Relaxed structures from a DFT study of one H2 molecule in organosilicate glass (SiCOH) with two methyl groups to three Si (modelled as Si27C18O45H54)

They can include metastable forms, forms that only their symmetry keeps from distorting, and reference structures, such as a clean host or a free molecule. Many lattices were held, and may come from another functional. Learned potentials proposed many of the starting structures, and made any amorphous part.

A cell of the film with one added H2 (18 C, 56 H, 45 O and 27 Si atoms), relaxed in r2SCAN+rVV10:
146
Lattice="12.1381 -0.1756 0.0355 -0.1779 12.2876 0.3125 0.0369 0.3095 12.2571" pbc="T T T"
O 1.178 7.291 0.206
H 10.86 5.148 0.294
H 4.084 9.655 0.395
C 4.535 10.656 0.403
H 9.328 3.143 0.626
O 1.98 11.78 0.56
C 9.905 2.235 0.816
H 5.519 10.588 0.874
O 4.13 1.061 0.988
H 9.2 1.414 0.989
Si 10.703 9.33 1.032
O 7.112 4.559 1.114
Si 5.529 1.806 1.259
H 12.04 4.317 1.306
C 11.38 5.187 1.254
O 4.552 6.728 1.28
O 11.769 10.551 1.263
Si 3.414 11.806 1.294
Si 0.193 6.911 1.448
H 8.337 8.91 1.432
H 8.681 10.645 1.458
H 10.463 2.388 1.746
O 11.306 7.979 1.686
O 6.627 0.727 1.787
C 9.059 9.664 1.763
H 10.627 5.095 2.045
O 5.419 2.994 2.365
Si 6.535 4.181 2.612
O 1.095 6.729 2.787
Si 4.928 6.766 2.845
H 9.076 9.644 2.856
O 3.243 11.418 2.858
O 5.825 8.084 3.155
O 6.44 10.641 3.186
O 8.611 0.035 3.344
H 8.469 2.825 3.292
O 5.779 5.461 3.257
O 2.226 9.044 3.298
Si 6.837 12.196 3.438
H 11.428 11.956 3.495
C 7.891 3.649 3.721
O 3.573 6.799 3.724
Si 2.111 7.494 3.77
H 0.352 1.69 3.875
H 8.574 4.483 3.914
H 2.039 2.21 3.996
Si 2.98 10.303 3.983
Si 5.88 9.407 4.076
H 10.975 10.374 4.109
H 0.738 3.375 4.277
H 10.855 6.079 4.347
O 6.232 0.471 4.425
C 1.039 2.332 4.429
C 11.051 11.433 4.377
O 4.393 9.779 4.597
H 7.495 3.309 4.682
H 10.734 7.788 4.779
Si 9.424 12.063 4.936
C 10.861 6.779 5.188
O 2.117 10.912 5.192
H 11.801 11.505 5.169
O 1.557 7.439 5.279
O 9.696 1.196 5.411
O 6.839 9.186 5.356
H 9.994 6.561 5.82
O 8.742 10.943 5.901
Si 5.762 0.3 5.985
H 10.031 4.206 6.038
Si 0.29 6.84 6.111
Si 1.072 1.964 6.236
O 3.992 12.36 6.327
H 5.682 2.688 6.506
O 0.637 5.291 6.475
Si 7.463 10.163 6.52
O 1.649 0.494 6.589
Si 2.565 11.635 6.594
H 3.762 5.604 6.675
Si 10.132 1.9 6.815
C 9.602 3.66 6.883
H 8.518 3.8 6.871
O 6.332 11.272 6.925
C 6.147 1.807 6.961
O 11.74 1.846 6.959
O 2.009 3.081 6.969
H 7.222 1.971 7.054
Si 1.693 4.581 7.504
O 0.179 7.714 7.47
C 3.26 5.539 7.646
H 8.869 8.554 7.636
H 3.34 9.623 7.747
H 10.002 4.108 7.8
C 7.973 9.111 7.931
C 2.602 10.405 7.944
O 9.442 1.046 8.012
H 5.737 1.699 7.972
H 3.066 6.559 7.996
H 1.618 9.937 8.004
H 7.187 8.394 8.181
H 3.948 5.067 8.357
H 8.222 9.693 8.822
O 0.908 4.483 8.928
H 2.816 10.855 8.918
H 9.758 6.846 9.053
Si 12.047 7.719 9.087
H 5.417 10.214 9.1
O 11.707 9.301 9.29
Si 9.463 0.424 9.504
H 7.242 4.241 9.604
H 5.14 9.784 9.64
H 10.885 5.619 9.663
C 10.641 6.685 9.681
H 6.972 11.904 9.696
O 1.293 7.546 9.835
O 10.054 11.273 9.767
H 2.153 1.802 9.953
C 7.742 0.186 10.107
H 3.415 3.039 10.095
H 7.243 1.146 10.276
H 6.526 7.792 10.371
Si 11.187 10.327 10.41
O 10.277 1.43 10.478
C 2.471 2.683 10.523
Si 1.201 4.007 10.455
H 8.169 5.474 10.467
C 7.746 4.469 10.55
H 8.572 3.76 10.665
H 10.369 6.968 10.704
O 0.267 11.419 10.955
O 11.915 3.374 11.133
Si 1.93 6.922 11.179
O 3.514 7.253 11.168
O 1.704 5.325 11.273
C 6.311 7.898 11.439
H 7.554 11.926 11.37
H 2.672 2.376 11.552
O 5.225 5.287 11.621
H 4.7 11.28 11.619
Si 11.09 2.1 11.709
H 6.154 8.958 11.651
O 10.579 9.475 11.663
Si 6.538 4.361 11.927
Si 4.882 6.854 11.946
H 7.203 7.577 11.991
O 6.076 2.801 12.131
O 0.034 1.21 12.254
Si 0.464 12.013 12.461

A cell of the film (18 C, 54 H, 45 O and 27 Si atoms), relaxed in r2SCAN+rVV10:
144
Lattice="12.1381 -0.1756 0.0355 -0.1779 12.2876 0.3125 0.0369 0.3095 12.2571" pbc="T T T"
H 10.82 5.153 0.288
C 4.458 10.588 0.519
H 9.293 3.136 0.638
H 4.007 9.589 0.581
O 1.95 11.812 0.623
C 9.867 2.226 0.827
H 5.463 10.54 0.945
O 4.151 1.031 1.035
H 9.161 1.409 1.011
Si 10.675 9.329 0.994
O 7.118 4.549 1.093
C 11.342 5.194 1.248
O 4.633 6.79 1.227
Si 5.545 1.795 1.268
H 12.001 4.324 1.3
O 11.734 10.549 1.253
H 8.629 10.635 1.344
Si 0.153 6.921 1.429
H 8.304 8.895 1.366
Si 3.373 11.8 1.377
H 10.437 2.381 1.749
O 11.26 7.983 1.676
C 9.013 9.667 1.682
O 6.672 0.736 1.78
H 10.591 5.107 2.04
O 5.44 2.988 2.371
Si 6.545 4.188 2.597
O 1.079 6.75 2.753
Si 4.954 6.793 2.803
H 9.016 9.679 2.775
O 3.16 11.46 2.951
O 5.782 5.475 3.22
O 5.847 8.1 3.16
O 6.432 10.665 3.212
O 8.655 0.003 3.336
H 8.482 2.849 3.308
O 2.187 9.061 3.334
Si 6.877 12.21 3.437
H 11.476 11.837 3.537
O 3.575 6.819 3.641
C 7.903 3.683 3.717
Si 2.107 7.491 3.741
H 0.517 1.466 3.945
H 8.586 4.521 3.893
Si 2.948 10.302 4.047
H 2.171 2.07 4.118
Si 5.876 9.419 4.087
H 10.934 10.274 4.125
H 0.807 3.183 4.289
O 6.304 0.534 4.42
H 10.884 5.982 4.351
C 11.058 11.325 4.407
C 1.147 2.162 4.5
O 4.383 9.77 4.597
H 7.505 3.364 4.685
H 10.778 7.708 4.713
Si 9.451 12.022 4.942
C 10.892 6.716 5.162
H 11.795 11.352 5.215
O 1.59 7.368 5.258
O 2.124 10.847 5.317
O 9.758 1.162 5.399
O 6.822 9.199 5.375
H 10.021 6.532 5.799
O 4.182 0.137 5.915
O 8.729 10.943 5.924
Si 5.78 0.354 5.96
H 10.108 4.161 6.011
Si 0.317 6.796 6.096
Si 1.124 1.873 6.32
H 5.718 2.74 6.497
O 0.659 5.252 6.49
Si 7.433 10.187 6.536
H 3.787 5.543 6.724
Si 2.659 11.62 6.662
O 1.716 0.425 6.752
Si 10.171 1.859 6.813
H 8.588 3.777 6.84
C 9.671 3.627 6.859
O 6.308 11.31 6.912
C 6.143 1.846 6.966
O 11.774 1.76 7.001
O 2.025 3.037 7.023
H 7.215 1.989 7.118
O 0.2 7.706 7.431
Si 1.701 4.544 7.534
C 3.27 5.497 7.689
H 8.706 8.476 7.658
H 3.694 9.684 7.733
H 10.069 4.081 7.774
O 9.43 1.033 8.001
H 5.677 1.739 7.953
H 3.077 6.523 8.021
C 7.895 9.144 7.966
C 2.964 10.444 8.035
H 7.044 8.527 8.27
H 2.039 9.938 8.324
H 3.945 5.029 8.416
H 8.243 9.721 8.825
O 0.892 4.456 8.944
H 3.353 10.961 8.919
H 9.743 6.891 9.014
Si -0.081 7.899 9.009
O 11.775 9.315 9.261
Si 9.45 0.387 9.483
H 7.224 4.22 9.586
H 10.862 5.647 9.602
C 10.629 6.716 9.632
H 6.977 11.809 9.613
O 10.102 11.272 9.733
O 1.284 7.507 9.804
H 2.137 1.787 10.022
H 3.38 3.043 10.175
H 6.381 7.714 10.17
H 7.205 1.016 10.255
H 8.168 5.444 10.446
Si 11.232 10.327 10.386
C 7.55 12.362 10.365
O 10.204 1.406 10.493
Si 1.151 3.989 10.478
C 7.734 4.443 10.531
C 2.432 2.679 10.587
H 8.553 3.725 10.641
H 10.37 6.99 10.661
O 0.298 11.417 10.962
O 11.849 3.357 11.119
Si 1.883 6.902 11.172
O 3.467 7.208 11.168
C 6.22 7.923 11.232
O 1.627 5.313 11.302
H 5.991 8.987 11.338
H 7.547 11.778 11.293
H 2.617 2.386 11.624
O 5.227 5.285 11.608
O 10.601 9.465 11.621
Si 11.033 2.083 11.709
H 4.574 11.158 11.714
H 7.162 7.726 11.755
Si 6.531 4.348 11.914
Si 4.873 6.858 11.89
O 6.057 2.791 12.127
O 12.13 1.028 12.279
O 1.158 7.617 12.431
Si 0.447 12.018 12.472

A cell of the film with one added H2 (18 C, 56 H, 45 O and 27 Si atoms), relaxed in r2SCAN+rVV10:
146
Lattice="12.2926 -0.1886 -0.4651 -0.1906 12.2777 -0.1508 -0.4662 -0.141 12.1896" pbc="T T T"
C 3.075 7.046 -0.18
O 5.143 8.955 -0.162
O 11.074 10.464 -0.241
O 10.492 2.578 -0.027
Si 2.154 11.356 -0.024
Si 5.019 0.533 0.054
H 8.988 5.231 0.057
H 3.765 6.309 0.247
H 2.073 6.814 0.192
O 0.819 2.43 0.327
H 10.729 5.296 0.33
Si 3.606 8.733 0.305
H 8.759 12.084 0.304
O 3.555 0.067 0.564
O 5.491 3.664 0.612
Si 11.8 2.071 0.804
O 7.983 2.704 0.781
C 9.761 5.582 0.75
Si 9.621 7.39 0.939
O 7.128 10.239 0.981
Si 11.841 11.216 0.961
O 11.617 0.491 1.149
O 1.145 11.241 1.229
O 5.866 1.161 1.294
Si 6.502 2.669 1.418
O 8.11 7.814 1.404
H 9.625 5.047 1.692
O 3.467 8.982 1.895
O 10.654 8.007 2.063
Si 7.642 9.201 2.114
C 12.001 3.025 2.363
O 11.454 10.537 2.376
H -0.118 4.277 2.63
H 1.892 6.435 2.85
H 7.374 0.054 2.93
H 0.749 7.79 2.882
O 8.948 9.826 2.857
H 11.107 2.941 2.99
O 6.592 3.11 2.957
Si 10.51 9.361 2.982
H 2.55 0.49 3.054
H 3.551 3.414 3.058
O 6.471 8.955 3.175
H 0.56 2.831 3.4
C 1.624 7.358 3.376
Si 3.066 8.498 3.393
H 4.164 5.022 3.497
H 9.009 4.508 3.787
C 4.031 3.995 3.855
C 7.612 0.166 3.991
O 4.332 7.676 4.008
C 2.31 0.36 4.112
H 8.239 1.057 4.107
H 8.014 11.579 4.148
H 1.244 0.125 4.199
H 11.028 0.345 4.211
Si 5.662 3.268 4.301
O 2.757 9.825 4.276
O 6.74 6.633 4.365
H 1.332 7.077 4.394
Si 5.884 8.013 4.365
O 4.738 11.564 4.397
H 9.719 5.979 4.473
H 2.499 1.307 4.632
H 3.353 4.022 4.713
C 9.114 5.097 4.705
C 10.989 9.086 4.731
Si 3.157 11.335 4.737
H 10.85 0.645 4.87
Si 6.106 0.307 5.023
O 5.48 1.814 4.992
H 10.407 8.283 5.195
O 6.496 4.201 5.336
Si 7.437 5.527 5.333
H -0.24 9.027 5.274
H 10.815 10.003 5.305
H 9.662 4.486 5.43
C 5.961 8.864 5.981
H 5.334 9.757 5.952
H 6.977 9.172 6.239
O 2.959 11.431 6.347
O 6.517 -0.036 6.559
H 8.408 2.201 6.645
H 4.505 5.262 6.698
O 7.494 6.121 6.837
H 5.599 8.216 6.785
H 11.953 0.444 7.286
H 3.566 3.918 7.373
C 4.082 4.853 7.619
C 8.843 2.207 7.65
H 9.514 3.069 7.725
H 3.231 8.668 7.741
H 9.443 1.299 7.764
Si 3.181 11.105 7.915
H 3.338 5.561 8
H 1.578 9.243 7.993
Si 6.214 11.829 7.957
H -0.47 11.224 8.135
C 2.621 9.392 8.294
O 7.317 10.688 8.286
O 4.749 11.259 8.302
H 9.968 5.874 8.409
Si 7.594 6.473 8.418
O 6.412 3.393 8.457
C -0.298 -0.014 8.633
O 7.609 8.087 8.563
H 11.073 -0.069 8.743
O 2.551 -0.055 8.914
Si 7.493 2.276 8.905
Si 5.375 4.56 8.894
O 6.735 0.842 9.022
C 9.14 5.756 9.116
O 6.251 5.913 9.16
H 9.029 4.692 9.338
H 11.424 7.717 9.309
Si 7.707 9.506 9.31
H 2.702 9.171 9.362
Si 1.18 0.361 9.664
H 0.63 4.945 9.824
O 9.232 9.754 9.791
H 11.43 3.961 9.898
O 1.25 1.94 10.038
H 9.417 6.252 10.05
C 11.734 8.464 10.047
H 0.001 9.438 9.999
O 4.635 4.122 10.272
O 8.076 2.661 10.384
O 6.716 9.514 10.579
C 0.14 4.462 10.675
H 2.613 6.769 10.924
Si 10.254 9.141 10.897
O 0.874 11.79 10.9
H 9.213 -0.214 11.038
O 4.398 1.59 11.149
H 7.462 -0.116 11.208
H 0.127 8.17 11.214
Si 1.096 3.004 11.261
Si 4.151 3.181 11.469
H 0.021 5.212 11.463
O 5.114 11.388 11.473
C 8.407 0.161 11.675
O 9.477 7.957 11.699
Si 8.504 1.979 11.805
O 2.585 3.44 11.764
O 2.251 9.754 11.767
Si 5.793 9.953 11.809

A cell of the film with one added H2 (18 C, 56 H, 45 O and 27 Si atoms), relaxed in r2SCAN+rVV10:
146
Lattice="12.2926 -0.1886 -0.4651 -0.1906 12.2777 -0.1508 -0.4662 -0.141 12.1896" pbc="T T T"
O 9.989 8.081 -0.414
O 11.009 10.507 -0.261
Si 6.28 10.08 -0.179
O 10.455 2.619 -0.124
Si 2.227 11.35 -0.082
Si 5.061 0.511 0.13
O 0.748 2.361 0.066
Si 3.602 8.59 0.204
H 8.777 12.091 0.241
H 10.655 5.266 0.34
O 5.157 9.044 0.326
H 8.895 5.254 0.369
O 3.597 0.038 0.625
Si 11.797 2.102 0.643
O 5.491 3.646 0.653
O 7.986 2.708 0.777
H 0.322 6.698 0.84
C 9.784 5.605 0.905
Si 11.831 11.274 0.891
Si 9.7 7.422 1.047
O 11.592 0.546 1.068
H 1.003 6.862 1.092
O 7.291 10.3 1.071
O 1.117 11.306 1.077
O 5.897 1.155 1.368
Si 6.524 2.669 1.455
O 8.205 7.868 1.541
O 3.012 8.237 1.667
H 9.794 5.109 1.878
O 10.764 8.064 2.129
Si 7.767 9.272 2.234
O 11.53 10.619 2.335
H 0.031 4.344 2.367
C -0.142 3.291 2.61
H 11.32 3.052 2.857
H 7.571 0.111 3.048
H 2.583 0.572 2.999
O 6.639 3.114 2.991
Si 10.649 9.439 3.019
O 9.077 9.883 2.973
H 0.755 2.908 3.108
H 3.589 3.304 3.062
Si 3.042 8.297 3.291
O 6.589 9.067 3.297
H 4.147 4.937 3.467
H 0.69 7.573 3.562
H 1.828 6.229 3.704
O 4.439 7.63 3.792
O 2.938 9.846 3.765
C 4.041 3.916 3.85
H 9.076 4.511 3.875
C 2.367 0.337 4.045
C 1.664 7.281 3.962
H 1.307 0.074 4.13
C 7.74 0.194 4.125
H 8.35 1.086 4.304
Si 5.693 3.259 4.327
Si 5.913 8.023 4.346
O 4.825 11.598 4.288
H 8.125 11.601 4.293
O 6.831 6.68 4.369
Si 3.248 11.255 4.509
H 9.772 5.967 4.608
H 2.551 1.232 4.65
H 3.352 3.938 4.701
C 9.146 5.09 4.802
C 11.22 9.225 4.751
Si 6.163 0.295 5.055
O 5.566 1.816 5.056
H 1.631 7.35 5.055
H 10.755 8.36 5.233
O 6.477 4.252 5.341
H 0.014 9.295 5.259
H 10.957 10.118 5.329
Si 7.452 5.552 5.36
H 9.65 4.466 5.548
C 5.777 8.773 6.01
H 5.114 9.64 5.981
O 2.992 11.06 6.104
H 6.748 9.102 6.386
O 6.449 -0.142 6.596
H 8.288 2.25 6.626
H 4.349 5.181 6.715
H 5.372 8.055 6.73
O 7.465 6.137 6.866
H 3.408 3.867 7.45
H 11.558 0.64 7.584
C 8.718 2.13 7.626
H 9.221 1.159 7.665
C 3.945 4.8 7.657
Si 3.017 11.016 7.718
H 9.474 2.91 7.766
H 1.509 9.089 7.856
H 3.223 5.529 8.042
H 3.203 8.587 7.975
Si 6.031 11.808 8.004
H 11.279 11.262 8.054
C 2.482 9.35 8.289
O 4.513 11.337 8.271
O 2.211 -0.099 8.417
O 6.329 3.388 8.403
C 11.717 0.017 8.47
H 9.881 5.937 8.532
Si 7.498 6.459 8.453
O 7.057 10.642 8.459
O 7.477 8.069 8.615
Si 7.374 2.249 8.883
Si 5.281 4.524 8.889
O 6.568 0.844 9.027
O 6.129 5.895 9.14
H 11.006 0.338 9.241
C 9.027 5.749 9.192
H 8.944 4.67 9.344
H 11.362 7.739 9.319
H 2.389 9.309 9.378
Si 7.53 9.45 9.429
Si 1.153 0.38 9.543
H 11.604 3.947 9.575
H 0.855 4.922 9.657
O 1.468 1.933 9.912
H -0.2 9.543 9.858
O 9.059 9.725 9.88
C 11.642 8.557 9.99
H 9.245 6.198 10.165
O 4.62 4.062 10.295
O 7.962 2.658 10.354
H 3.595 7.176 10.363
C 0.277 4.445 10.455
O 6.574 9.341 10.728
O 1.134 11.754 10.733
Si 10.174 9.156 10.915
H 9.187 -0.178 10.961
H 1.959 6.827 10.959
Si 1.164 2.979 11.124
H 0.118 8.376 11.139
H 7.44 -0.116 11.172
O 4.432 1.55 11.208
H 0.084 5.193 11.229
C 2.992 7.014 11.263
Si 4.16 3.139 11.512
C 8.39 0.176 11.62
O 5.168 11.361 11.57
Si 8.462 1.994 11.759
O 2.59 3.389 11.806
H 3.368 6.112 11.754
O 2.315 9.727 11.804

A cell of the film with one added H2 (18 C, 56 H, 45 O and 27 Si atoms), relaxed in r2SCAN+rVV10:
146
Lattice="12.2926 -0.1886 -0.4651 -0.1906 12.2777 -0.1508 -0.4662 -0.141 12.1896" pbc="T T T"
Si 6.28 10.107 -0.356
O 11.07 10.463 -0.256
C 3.099 7.061 -0.205
O 5.164 8.969 -0.133
O 10.49 2.579 -0.036
H 8.968 5.232 0.019
Si 2.162 11.365 -0.025
Si 5.023 0.544 0.072
H 2.091 6.823 0.148
H 3.783 6.319 0.222
O 0.818 2.434 0.333
H 10.71 5.28 0.283
Si 3.62 8.743 0.306
H 8.763 12.085 0.29
O 3.557 0.078 0.575
O 5.501 3.677 0.626
C 9.747 5.576 0.707
Si 11.793 2.068 0.801
O 7.986 2.702 0.786
Si 9.621 7.384 0.901
Si 11.836 11.213 0.948
O 7.164 10.244 0.998
O 11.61 0.487 1.135
O 1.141 11.242 1.218
O 5.861 1.175 1.316
Si 6.509 2.679 1.431
O 8.118 7.806 1.389
H 9.611 5.043 1.651
O 3.458 8.979 1.896
O 10.672 7.993 2.012
Si 7.66 9.185 2.122
C 11.988 3.015 2.365
O 11.447 10.53 2.359
H -0.169 4.273 2.64
H 1.931 6.415 2.812
H 7.343 0.101 2.911
H 0.753 7.739 2.869
O 8.967 9.774 2.894
H 11.109 2.898 3.008
O 6.608 3.12 2.97
Si 10.539 9.325 2.963
H 2.498 0.483 3.065
H 3.558 3.419 3.065
O 6.474 8.937 3.165
H 0.57 2.844 3.383
C 1.638 7.321 3.357
Si 3.058 8.488 3.39
H 4.175 5.025 3.501
H 9.004 4.511 3.792
C 4.04 3.999 3.861
C 7.584 0.127 3.976
O 4.329 7.679 4.013
C 2.271 0.348 4.125
H 7.923 11.484 4.076
H 1.206 0.112 4.223
H 8.27 0.963 4.155
Si 5.668 3.268 4.308
O 2.731 9.812 4.273
O 6.727 6.621 4.372
H 1.355 7.01 4.368
Si 5.883 8.008 4.363
O 4.708 11.562 4.379
H 9.704 5.991 4.469
H 2.467 1.291 4.647
H 3.362 4.029 4.719
C 9.11 5.103 4.707
C 11.096 8.998 4.68
Si 3.131 11.323 4.733
Si 6.084 0.294 5.012
O 5.477 1.808 4.985
H -0.145 8.882 5.147
H 10.503 8.216 5.164
Si 7.433 5.524 5.343
H 11.01 9.907 5.283
O 6.498 4.193 5.354
H 9.669 4.5 5.43
H 5.349 9.767 5.94
C 5.971 8.87 5.973
H 9.454 11.543 6.001
H 6.99 9.174 6.224
O 2.954 11.416 6.344
H 9.055 11.2 6.528
O 6.486 -0.05 6.551
H 8.396 2.177 6.646
H 4.481 5.261 6.71
O 7.489 6.125 6.843
H 5.609 8.231 6.783
H 11.911 0.496 7.321
H 3.521 3.945 7.414
C 8.828 2.258 7.649
C 4.059 4.873 7.641
H 9.432 3.171 7.685
H 11.79 11.082 7.685
H 9.495 1.404 7.799
H 3.222 8.678 7.773
Si 3.166 11.113 7.917
H 3.333 5.601 8.018
H 1.564 9.251 7.993
Si 6.196 11.832 7.954
C 2.602 9.405 8.309
O 7.294 10.685 8.284
O 4.731 11.271 8.315
H 9.957 5.862 8.403
Si 7.587 6.477 8.425
O 6.38 3.394 8.466
O 7.597 8.09 8.572
C -0.318 0.028 8.66
H 11.062 -0.034 8.788
O 2.534 -0.031 8.891
Si 7.479 2.289 8.903
Si 5.357 4.571 8.907
O 6.739 0.845 9.008
C 9.135 5.761 9.12
O 6.243 5.918 9.166
H 11.438 7.729 9.289
Si 7.699 9.512 9.312
H 9.02 4.701 9.36
H 2.667 9.195 9.381
Si 1.178 0.386 9.667
O 9.233 9.766 9.767
H 11.451 3.982 9.895
H 0.658 4.986 9.871
O 1.265 1.962 10.05
H 9.424 6.269 10.043
C 11.737 8.475 10.033
H 0.007 9.452 9.993
O 4.626 4.14 10.29
O 8.059 2.669 10.385
O 6.727 9.53 10.594
C 0.152 4.482 10.701
H 2.652 6.799 10.896
Si 10.251 9.147 10.874
O 0.89 11.801 10.896
H 9.208 -0.206 11.02
H 7.457 -0.11 11.199
O 4.406 1.601 11.165
H 0.125 8.181 11.206
Si 1.104 3.018 11.279
Si 4.155 3.192 11.488
H 0.011 5.215 11.501
O 5.128 11.4 11.502
C 8.404 0.166 11.662
O 9.465 7.96 11.662
Si 8.5 1.982 11.801
O 2.591 3.445 11.795
O 2.27 9.767 11.766

A cell of the film with one added H2 (18 C, 56 H, 45 O and 27 Si atoms), relaxed in r2SCAN+rVV10:
146
Lattice="12.2926 -0.1886 -0.4651 -0.1906 12.2777 -0.1508 -0.4662 -0.141 12.1896" pbc="T T T"
C 3.08 7.036 -0.177
O 5.144 8.951 -0.153
O 11.064 10.455 -0.243
O 10.483 2.578 -0.012
Si 2.156 11.345 -0.041
Si 5.017 0.528 0.052
H 8.982 5.229 0.053
H 3.774 6.302 0.247
H 2.08 6.802 0.198
O 0.81 2.438 0.332
H 10.72 5.287 0.336
Si 3.605 8.726 0.303
H 8.755 12.085 0.306
O 3.553 0.055 0.557
O 5.474 3.659 0.613
C 9.751 5.579 0.75
Si 11.794 2.064 0.809
O 7.968 2.705 0.773
Si 9.617 7.387 0.933
O 7.125 10.241 0.991
Si 11.84 11.207 0.953
O 11.615 0.481 1.136
O 1.142 11.229 1.206
O 5.858 1.158 1.296
Si 6.491 2.668 1.416
O 8.11 7.815 1.403
H 9.607 5.046 1.692
O 3.455 8.983 1.891
O 10.656 8.003 2.054
Si 7.647 9.202 2.118
C 11.999 2.997 2.381
O 11.464 10.531 2.371
H -0.166 4.258 2.667
H 7.433 0.103 2.94
H 1.884 6.441 2.866
H 0.745 7.799 2.903
O 8.956 9.828 2.852
H 2.593 0.435 2.964
H 11.125 2.867 3.029
O 6.586 3.111 2.955
Si 10.517 9.357 2.974
H 3.548 3.418 3.076
O 6.482 8.952 3.186
H 0.587 2.824 3.388
C 1.622 7.367 3.392
Si 3.069 8.501 3.393
H 4.153 5.022 3.535
H 9.024 4.515 3.803
C 4.029 3.989 3.879
C 7.654 0.181 4.008
C 2.369 0.367 4.031
O 4.336 7.672 3.999
H 8.041 11.579 4.147
H 1.297 0.176 4.15
H 8.286 1.063 4.163
Si 5.665 3.263 4.306
O 2.779 9.831 4.279
O 6.738 6.626 4.374
H 1.339 7.089 4.413
Si 5.885 8.008 4.369
O 4.776 11.554 4.377
H 2.604 1.329 4.497
H 9.719 5.992 4.491
H 3.357 3.999 4.742
C 9.121 5.105 4.721
C 10.994 9.077 4.724
Si 3.187 11.35 4.702
Si 6.131 0.304 5.021
O 5.491 1.806 4.991
H 10.41 8.275 5.187
O 6.506 4.191 5.339
Si 7.438 5.523 5.344
H -0.236 9.015 5.267
H 10.822 9.993 5.3
H 9.671 4.499 5.448
C 5.952 8.855 5.987
H 5.324 9.749 5.957
H 6.966 9.164 6.25
O 2.974 11.491 6.307
O 6.526 -0.042 6.56
H 8.395 2.216 6.641
H 1.392 2.494 6.677
H 4.528 5.302 6.71
O 7.484 6.113 6.849
H 5.588 8.206 6.789
H 1.867 1.969 6.91
H 11.868 0.424 7.308
H 3.564 3.969 7.37
C 8.835 2.22 7.643
C 4.096 4.891 7.626
H 9.443 1.316 7.749
H 9.501 3.086 7.718
H 3.201 8.707 7.691
H 11.771 11.021 7.706
H 1.548 9.292 7.918
Si 3.163 11.145 7.877
H 3.362 5.608 8.011
Si 6.204 11.833 7.959
C 11.945 -0.214 8.193
C 2.587 9.433 8.236
O 7.291 10.681 8.296
O 4.726 11.289 8.293
H 9.974 5.875 8.398
Si 7.598 6.471 8.428
O 6.405 3.393 8.461
O 7.606 8.084 8.566
H 11.039 -0.086 8.796
O 2.515 -0.019 8.864
Si 7.491 2.279 8.904
Si 5.377 4.567 8.903
O 6.736 0.844 9.021
C 9.152 5.757 9.112
O 6.265 5.908 9.186
H 9.042 4.693 9.334
H 11.423 7.715 9.303
H 2.65 9.207 9.305
Si 7.699 9.502 9.316
Si 1.153 0.367 9.649
H 0.618 4.951 9.827
O 9.227 9.754 9.786
H 11.417 3.974 9.907
O 1.215 1.943 10.036
H 9.436 6.251 10.044
C 11.729 8.462 10.042
H -0.003 9.436 9.995
O 4.628 4.12 10.272
O 8.08 2.661 10.381
O 6.719 9.504 10.592
C 0.129 4.47 10.681
H 2.614 6.759 10.926
Si 10.247 9.136 10.891
O 0.887 11.78 10.878
H 9.211 -0.214 11.042
O 4.394 1.585 11.147
H 7.458 -0.118 11.208
H 0.122 8.168 11.21
Si 1.08 3.006 11.26
Si 4.142 3.176 11.465
H 0.017 5.22 11.469
O 5.117 11.384 11.473
C 8.402 0.161 11.676
O 9.472 7.949 11.69
Si 8.498 1.979 11.806
O 2.575 3.432 11.753
O 2.254 9.742 11.753
Si 5.794 9.95 11.818
